Relaxed structures: amorphous La50Nb19Hf17Bi14 oxide

A learned potential made each cell by melting and quenching, and DFT then relaxed it at 0 K.

A cell of the glass, with its volume free (Bi5Hf6La18Nb7O64), relaxed in r2SCAN+rVV10:
100
Lattice="11.6545 0 0 0 11.6545 0 0 0 11.6545" pbc="T T T"
La 11.466 7.735 0.015
O 9.725 4.104 0.069
O 4.102 11.649 0.134
O 4.452 8.856 0.499
La 10.937 11.361 0.505
O 6.334 1.154 0.641
O 1.593 3.476 0.774
Hf 11.467 4.253 1.027
O 6.662 6.428 1.009
Bi 5.782 10.557 1.073
Hf 5.584 4.649 1.312
O 0.394 9.464 1.535
O 9.318 1.131 1.637
La 2.563 1.578 1.658
La 8.733 5.83 1.693
O 7.3 3.818 1.872
O 11.248 5.982 1.981
O 4.401 3.284 2.231
O 0.395 0.637 2.515
Bi 3.371 7.329 2.491
O 4.833 11.526 2.699
O 10.921 3.335 2.826
O 5.329 8.401 3.051
O 5.064 5.66 3.17
La 6.452 1.826 3.305
Hf 10.251 1.358 3.376
O 2.355 5.643 3.512
O 2.566 8.913 3.603
O 7.836 6.435 3.832
O 9.935 10.935 3.751
O 2.266 2.811 3.882
La 0.493 10.152 3.875
Hf 3.782 4.225 4.084
La 0.223 5.093 4.227
O 2.371 0.033 4.424
Nb 6.124 7.313 4.405
O 8.571 1.558 4.484
La 4.367 10.193 4.598
O 5.216 3.025 4.867
O 10.226 6.799 4.881
O 6.089 0.286 5.102
O 11.435 1.058 5.249
Nb 1.61 1.574 5.199
O 6.858 8.828 5.206
O 4.53 7.279 5.411
La 8.263 10.986 5.424
O 9.357 4.169 5.488
Nb 8.653 5.818 5.572
O 0.687 3.381 5.966
O 3.148 4.578 6.082
O 6.783 6.021 6.062
O 0.282 9.298 6.318
O 0.733 6.164 6.423
Hf 10.945 7.638 6.645
O 2.625 1.536 6.724
La 5.018 1.575 6.714
O 9.335 9.102 6.727
O 4.122 10.76 6.906
La 10.25 2.388 7.141
Nb 1.489 4.543 7.321
La 4.731 5.981 7.302
O 9.209 6.469 7.312
O 8.887 0.381 7.563
O 6.623 10.465 7.689
Bi 7.627 8.473 7.824
O 5.523 3.655 7.863
O 11.424 4.269 8.215
O 11.652 0.94 8.267
O 2.572 5.99 8.435
La 10.805 10.441 8.398
O 4.721 8.381 8.585
Nb 4.676 10.281 8.595
O 2.264 3.479 8.711
O 11.361 7.582 8.68
Bi 1.906 8.06 8.659
O 8.533 3.665 8.927
O 4.408 0.791 8.968
Nb 6.705 3.927 9.245
Hf 7.779 11.471 9.203
La 2.025 1.184 9.272
O 6.503 5.774 9.251
O 8.634 9.601 9.34
O 2.894 10.325 9.379
O 6.794 1.687 9.549
La 9.985 5.529 9.572
O 5.976 10.833 10.174
O 0.096 9.848 10.419
O 9.234 0.377 10.475
Nb 5.132 1.348 10.738
La 2.507 4.815 10.652
O 2.092 7.657 10.72
O 3.676 2.455 10.965
O 0.301 5.42 11.008
Bi 5.676 7.398 11.041
O 6.098 3.609 11.056
O 9.364 6.945 11.4
O 1.376 0.518 11.496
La 8.323 2.281 11.626
O 4.38 5.801 11.634
La 2.367 9.93 11.63

A cell of the glass, with its volume free (Bi5Hf6La18Nb7O64), relaxed in r2SCAN+rVV10:
100
Lattice="11.6049 0 0 0 11.6049 0 0 0 11.6049" pbc="T T T"
O 1.068 5.343 0.132
La 10.18 5.436 0.317
O 2.872 10.858 0.385
O 4.693 7.939 0.599
O 2.134 7.942 0.772
La 0.375 11.496 0.794
La 3.415 5.758 0.972
O 8.341 4.085 1.213
O 5.737 5.231 1.154
Nb 3.61 9.405 1.347
O 8.526 9.807 1.306
O 0.628 2.736 1.384
La 6.839 8.195 1.736
O 5.212 10.063 2.029
Bi 8.631 2.273 2.236
O 11.539 9.796 2.359
O 10.941 5.816 2.463
O 10.682 0.864 2.647
O 3.763 4.122 2.695
La 0.784 7.718 2.804
O 2.776 9.204 2.993
O 2.172 1.485 3.264
O 10.031 3.46 3.446
O 8.09 6.175 3.382
La 9.543 10.456 3.401
Hf 0.138 2.35 3.535
La 6.066 4.715 3.591
O 5.366 7.398 3.732
O 2.692 6.587 3.81
O 7.516 9.333 3.849
O 7.448 2.858 3.865
Nb 3.027 2.975 3.949
Nb 9.753 5.61 3.954
O 1.384 3.952 4.13
O 10.396 7.349 4.454
Nb 3.771 8.063 4.481
La 6.183 11.227 4.638
O 4.862 2.843 4.668
Bi 1.158 10.792 4.793
O 4.228 9.896 4.96
O 8.438 0.378 5.109
O 1.339 8.583 5.11
O 0.084 1.486 5.301
O 10.778 10.109 5.47
La 7.184 7.835 5.65
O 9.738 4.837 5.664
O 6.57 5.55 5.786
La 8.812 2.56 5.973
O 2.76 2.97 6.002
La 2.367 5.51 6.152
O 3.828 7.501 6.237
Hf 11.205 8.145 6.202
O 4.965 0.674 6.499
O 6.726 9.964 6.533
Hf 4.698 2.604 6.72
O 0.402 6.393 6.787
O 1.803 11.027 6.775
O 9.228 8.191 6.915
O 6.636 3.113 7.24
La 9.04 10.671 7.153
La 4.037 10.264 7.291
O 4.363 4.738 7.383
La 1.254 1.814 7.517
O 10.666 2.75 7.718
Hf 6.478 5.211 7.754
O 0.061 8.889 8.03
O 8.421 1.146 8.145
La 10.697 4.997 8.154
O 6.356 7.218 8.222
O 11.236 0.068 8.412
O 8.375 5.333 8.364
O 1.708 4.42 8.476
O 3.863 2.382 8.616
Nb 0.974 10.331 8.834
O 2.622 8.962 8.917
O 2.431 0.079 8.99
Bi 6.728 1.748 9.25
Hf 3.573 4.372 9.276
La 8.551 7.648 9.296
O 8.94 10.01 9.453
O 4.925 10.592 9.531
Bi 10.126 1.692 9.687
O 5.693 4.595 9.719
La 4.947 8.207 9.839
O 10.64 6.695 9.968
O 3.436 6.264 10.121
La 1.287 7.425 10.163
Bi 3.858 0.562 10.424
O 0.874 1.698 10.425
O 7.907 3.014 10.405
O 10.945 3.802 10.474
O 0.557 9.878 10.564
O 7.058 8.915 10.923
O 7.074 0.333 11.025
O 3.018 3.59 11.135
Nb 8.252 10.539 11.149
Nb 1.091 3.378 11.335
Hf 6.988 4.669 11.332
O 8.012 6.318 11.273
O 9.875 0.057 11.439

A cell of the glass, with its volume free (Bi5Hf6La18Nb7O64), relaxed in r2SCAN+rVV10:
100
Lattice="11.5089 0 0 0 11.5089 0 0 0 11.5089" pbc="T T T"
Bi 6.275 4.256 0.001
O 10.751 0.438 0.123
O 9.508 5.622 0.128
O 6.65 9.052 0.283
La 3.714 0.082 0.447
O 2.082 7.099 0.396
La 4.594 7.826 0.391
Nb 11.14 4.818 0.501
O 2.07 1.856 0.616
Hf 1.227 8.957 0.678
La 8.638 1.484 0.833
O 10.868 3.021 0.831
O 6.032 0.529 0.868
O 1.924 4.594 0.912
O 10.67 8.798 1.049
La 8.531 7.55 1.128
O 4.647 3.184 1.181
O 6.674 5.982 1.344
O 8.628 10.525 1.251
Hf 0.485 1.064 1.549
O 1.451 10.846 1.552
Nb 6.642 10.303 1.735
O 7.107 3.143 1.763
O 4.795 9.883 1.984
Hf 2.79 3.14 2.057
O 11.505 5.718 2.173
Hf 2.089 6.286 2.379
O 3.927 7.052 2.44
Nb 5.791 1.982 2.594
O 1.318 8.229 2.604
O 10.33 1.045 2.828
O 3.902 1.385 2.772
O 7.086 0.639 3.066
O 1.218 2.139 3.209
O 7.108 9.1 3.153
O 8.773 6.74 3.302
Bi 10.141 10.262 3.255
O 2.921 4.611 3.399
Bi 7.305 5.157 3.405
O 9.645 3.677 3.682
La 4.871 8.392 4.12
O 5.783 2.889 4.205
Nb 10.862 2.457 4.252
O 2.99 9.648 4.45
La 10.741 5.859 4.48
O 5.987 6.313 4.606
Hf 1.194 8.818 4.551
O 0.476 10.783 4.595
O 1.518 6.713 4.7
O 10.621 8.379 4.674
La 2.858 0.41 4.811
O 8.849 10.522 4.903
O 0.348 3.772 5.211
O 5.304 11.171 5.188
La 8.198 8.155 5.35
La 7.466 0.902 5.496
La 4.149 4.543 5.466
O 10.175 1.557 5.694
O 8.567 5.612 5.708
O 3.733 7.006 6.127
O 3.467 2.214 6.368
O 6.205 8.931 6.427
O 1.254 8.68 6.657
La 10.623 10.585 6.687
O 7.606 2.931 6.801
Nb 1.899 6.806 6.839
O 3.273 10.831 6.928
Nb 5.079 10.519 6.984
O 0.021 6.143 7.071
O 5.737 4.83 7.228
Nb 7.712 4.82 7.155
O 2.45 4.97 7.259
O 8.53 11.432 7.414
La 0.317 3.79 7.544
O 9.31 8.667 7.473
O 5.942 0.446 7.792
La 5.189 7.023 8.046
O 0.774 11.43 8.037
O 7.533 6.558 8.186
O 9.224 4.494 8.277
Bi 4.097 2.134 8.388
O 2.487 7.271 8.624
O 4.922 9.351 8.643
La 8.614 1.902 8.745
La 2.325 9.728 8.824
La 7.62 9.769 8.823
O 10.837 2.238 8.903
La 9.868 6.777 8.892
O 2.116 2.96 9.049
O 3.376 0.484 9.566
Bi 0.944 1.181 9.751
La 2.529 5.284 10.104
O 0.203 5.218 10.198
O 8.65 11.342 10.153
O 4.686 6.127 10.259
O 9.008 8.503 10.307
O 0.346 9.58 10.363
O 7.705 2.782 10.66
Hf 10.012 10.106 11.105
O 3.006 9.51 11.202

A cell of the glass, with its volume free (Bi5Hf6La18Nb7O64), relaxed in r2SCAN+rVV10:
100
Lattice="11.4627 0 0 0 11.4627 0 0 0 11.4627" pbc="T T T"
O 7.517 1.24 0.044
O 7.724 4.012 0.104
O 4.299 3.601 0.212
Bi 6.846 8.391 0.252
O 1.507 3.867 0.39
O 3.268 6.134 0.579
O 9.72 6.558 0.729
La 0.635 6.327 0.916
O 4.85 0.703 1.014
O 10.7 10.751 1.019
La 6.181 2.683 1.514
O 9.281 2.219 1.615
La 0.106 2.306 1.598
O 3.353 9.272 1.609
Hf 3.039 4.305 1.755
O 6.329 9.985 2.05
La 8.414 11.258 1.967
O 1.345 0.34 2.438
O 0.313 8.299 2.471
O 8.439 8.788 2.475
O 11.099 4.633 2.619
Nb 0.217 10.242 2.615
Bi 4.461 10.776 2.583
O 2.113 5.763 2.843
O 4.628 3.886 2.907
O 1.905 3.095 3.031
La 9.719 6.881 3.197
O 7.022 1.468 3.33
O 7.187 6.716 3.377
La 2.917 7.877 3.532
O 10.272 10.908 3.62
Nb 6.928 8.664 3.71
O 5.047 8.716 3.812
Nb 0.854 4.546 4.179
O 1.532 9.884 4.18
La 8.768 2.916 4.306
O 7.564 10.291 4.55
La 2.124 0.716 4.81
O 8.857 5.307 4.762
O 0.129 6.181 4.819
Hf 4.525 3.939 4.952
O 6.618 3.895 5.002
O 11.226 3.253 5.056
O 5.029 5.987 5.054
Nb 6.967 5.907 5.207
O 9.849 8.612 5.175
O 4.097 1.999 5.325
O 2.528 4.571 5.28
O 4.037 10.764 5.539
La 6.172 0.611 5.554
O 8.789 0.88 5.638
O 7.091 7.895 5.551
Nb 9.305 10.404 5.71
O 2.924 8.201 5.938
La 0.561 8.663 6.062
O 11.057 10.908 6.222
O 8.799 3.309 6.723
La 10.201 5.254 6.899
Nb 4.241 9.452 6.923
O 4.669 4.184 7.05
O 1.797 0.846 7.069
O 7.58 5.86 7.059
La 3.272 6.106 7.111
O 0.809 6.566 7.311
O 8.682 10.069 7.427
O 5.944 10.232 7.361
La 10.297 1.59 7.489
O 6.107 1.639 7.606
O 4.961 7.764 7.587
La 3.655 2.283 7.865
O 0.004 3.589 7.979
La 7.238 8.146 7.963
Bi 7.2 3.59 8.061
O 3.213 10.094 8.307
O 0.696 9.231 8.462
Hf 1.427 11.241 8.752
O 9.963 7.389 9.033
O 10.969 0.099 9.166
O 8.369 1.838 9.198
O 2.728 4.293 9.171
Hf 0.688 7.276 9.162
O 9.025 4.337 9.369
O 2.713 6.997 9.372
O 1.726 1.806 9.496
La 6.513 0.102 9.552
O 4.471 1.186 9.79
Hf 0.837 3.646 9.779
O 7.435 6.953 10.098
O 0.031 5.561 10.156
Bi 4.194 5.34 10.322
O 5.549 9.323 10.301
Hf 9.192 6.045 10.355
La 10.391 9.73 10.383
O 2.116 10.904 10.647
La 3.249 8.911 10.729
O 10.728 2.696 10.828
Nb 8.794 2.635 10.958
O 0.761 8.215 10.995
O 8.156 9.893 11.029
Bi 3.066 1.321 11.334

A cell of the glass, with its volume free (Bi5Hf6La18Nb7O64), relaxed in r2SCAN+rVV10:
100
Lattice="11.3869 0 0 0 11.3869 0 0 0 11.3869" pbc="T T T"
Hf 10.993 5.741 0.16
Hf 6.735 10.877 0.245
O 11.361 0.033 0.304
O 2.599 1.057 0.306
O 8.695 10.134 0.297
O 7.048 3.026 0.381
O 5.035 0.707 0.692
O 0.987 4.318 0.687
O 5.183 9.576 0.714
O 7.171 7.379 0.846
O 10.32 7.533 0.872
Nb 3.661 10.739 1.032
O 9.716 2.254 1.399
O 7.59 0.521 1.824
O 3.204 5.581 1.845
O 10.208 5.161 2.033
La 3.486 2.587 2.08
Hf 11.228 3.375 2.063
La 4.937 7.403 2.077
Bi 9.714 11.292 2.086
O 3.172 9.131 2.198
Bi 7.573 2.649 2.393
O 6.853 5.242 2.49
O 1.273 2.078 2.643
La 8.63 7.169 2.659
O 3.374 0.247 2.779
O 0.578 9.547 2.788
Bi 1.043 7.445 2.931
O 8.68 9.662 3.254
O 5.443 3.179 3.675
O 5.989 8.806 3.659
Hf 2.539 10.182 3.933
O 0.007 3.742 4.042
O 10.234 1.003 4.177
O 4.926 6.201 4.236
O 10.712 7.193 4.162
Nb 6.346 4.929 4.385
O 2.15 8.186 4.617
Hf 0.666 1.804 4.692
Nb 7.228 9.757 4.68
O 8.05 3.56 4.869
Bi 2.244 4.939 4.933
O 7.749 6.184 4.856
La 10.654 9.65 4.947
O 7.114 0.194 5.063
O 2.567 2.815 5.109
O 1.291 11.287 5.084
La 9.965 5.101 5.188
O 8.586 8.642 5.461
O 3.744 10.269 5.475
La 5.075 2.142 5.866
La 4.271 7.955 5.925
La 8.892 1.731 6.229
O 5.671 4.507 6.21
O 0.708 5.119 6.417
O 6.289 9.196 6.369
O 11.339 2.292 6.497
O 3.178 5.882 6.576
O 9.633 10.895 6.627
La 7.566 7.291 7.078
O 0.25 9.244 7.053
O 9.743 6.167 7.309
O 6.645 1.69 7.376
La 2.419 10.775 7.49
O 3.788 3.099 7.662
La 1.01 7.083 7.944
Hf 4.527 5.011 7.974
O 5.302 6.961 7.987
O 2.858 8.537 7.953
La 1.355 3.374 8.11
La 6.911 10.877 8.065
O 9.172 3.383 8.281
O 8.65 9.055 8.299
Nb 10.29 10.086 8.284
O 4.578 10.899 8.582
Nb 9.429 5.103 8.866
O 9.414 0.232 9.034
O 2.351 1.347 8.963
O 2.811 5.284 9.244
O 7.832 6.094 9.174
O 0.623 10.805 9.224
O 5.656 4.143 9.374
O 11.275 5.407 9.416
O 10.84 8.46 9.478
La 4.751 1.966 9.73
La 4.464 8.609 9.681
O 6.658 9.423 10.02
O 0.113 2.393 10.079
O 6.903 0.783 10.155
La 8.962 2.038 10.421
Nb 1.132 0.902 10.451
Bi 8.471 8.276 10.573
O 9.278 4.761 10.844
O 2.725 9.938 10.95
O 4.455 6.569 11.142
La 6.671 5.17 11.165
O 1.432 6.791 11.235
O 3.706 3.662 11.372
Nb 2.925 5.414 11.361
La 0.52 9.144 11.372

A cell of the glass, with its volume free (Bi5Hf7La19Nb6O65), relaxed in r2SCAN+rVV10:
102
Lattice="11.6805 0 0 0 11.6805 0 0 0 11.6805" pbc="T T T"
O 8.213 7.103 0.023
O 2.478 6.571 0.345
O 11.285 11.579 0.26
Hf 2.509 2.065 0.392
Hf 10.168 7.873 0.526
La 4.32 5.2 0.706
O 6.465 4.351 0.871
O 0.455 8.118 0.994
O 6.603 10.281 0.956
O 8.185 2.117 1.092
O 5.591 7.384 1.217
O 9.389 9.586 1.293
Hf 4.931 9.277 1.5
O 3.633 3.031 1.768
La 5.799 1.887 1.91
O 1.531 1.192 1.976
O 0.741 5.234 1.959
Nb 11.374 0.47 2.061
La 7.626 5.986 2.117
Nb 1.99 7.087 2.134
O 2.87 8.805 2.139
O 4.314 11.398 2.081
O 9.721 7.052 2.366
O 9.498 0.389 2.829
O 11.084 2.275 2.84
Hf 8.954 2.54 2.924
O 9.437 4.461 2.884
O 3.339 6.041 2.897
La 8.042 10.05 3.095
Hf 10.983 5.769 3.276
O 0.226 10.926 3.289
O 6.977 3.048 3.518
O 5.487 9.431 3.484
La 1.523 2.975 3.627
O 6.671 0.184 3.685
O 0.792 7.232 3.705
Nb 4.672 11.351 3.907
O 6.204 6.1 4.061
O 4.557 1.492 4.368
Bi 5.007 4.512 4.689
La 1.09 9.31 4.796
O 3.092 10.759 4.779
O 9.056 2.246 4.933
O 0.099 4.588 4.852
O 10.105 9.482 4.852
O 9.91 6.382 4.976
La 5.216 7.877 5.229
O 7.663 8.511 5.188
La 10.458 0.365 5.254
O 0.918 1.763 5.435
La 6.78 1.678 5.622
Nb 9.399 7.996 5.768
O 5.412 10.69 5.94
La 9.557 4.184 6.186
O 6.337 3.954 6.272
O 8.433 0.063 6.449
O 4.497 5.829 6.363
O 2.977 8.809 6.462
O 0.549 10.885 6.479
Bi 0.808 5.943 6.605
O 11.602 7.899 6.553
Nb 3.721 10.551 6.82
O 8.257 6.066 6.89
O 3.145 0.59 7.291
Hf 1.157 1.04 7.304
Hf 6.448 5.708 7.497
O 6.049 7.687 7.532
O 10.694 1.472 7.575
O 9.205 8.499 7.595
La 7.186 9.893 7.6
O 8.294 2.821 7.682
O 10.903 5.294 7.823
Nb 8.678 1.06 8.221
La 11.371 9.597 8.442
O 4.519 10.036 8.413
O 6.839 0.521 8.476
O 1.484 2.709 8.521
Bi 3.243 3.869 8.762
O 2 5.628 8.756
Bi 3.25 7.506 8.791
O 9.507 11.041 8.882
O 0.85 11.554 9.067
La 9.329 6.572 9.201
O 7.147 5.626 9.337
O 1.572 8.54 9.675
O 6.979 9.715 9.88
O 4.463 6.167 10.018
O 8.991 1.527 10.142
La 11.371 1.499 10.071
La 5.127 11.407 10.289
O 10.116 8.782 10.368
La 6.283 7.628 10.597
O 3.124 3.679 10.84
Bi 7.534 3.135 10.98
O 2.967 0.433 11.115
La 0.853 5.162 11.14
O 10.567 6.074 11.06
La 8.694 10.734 11.136
O 5.909 1.791 11.153
O 4.154 9.417 11.3
O 0.713 2.838 11.613
La 1.809 9.813 11.573
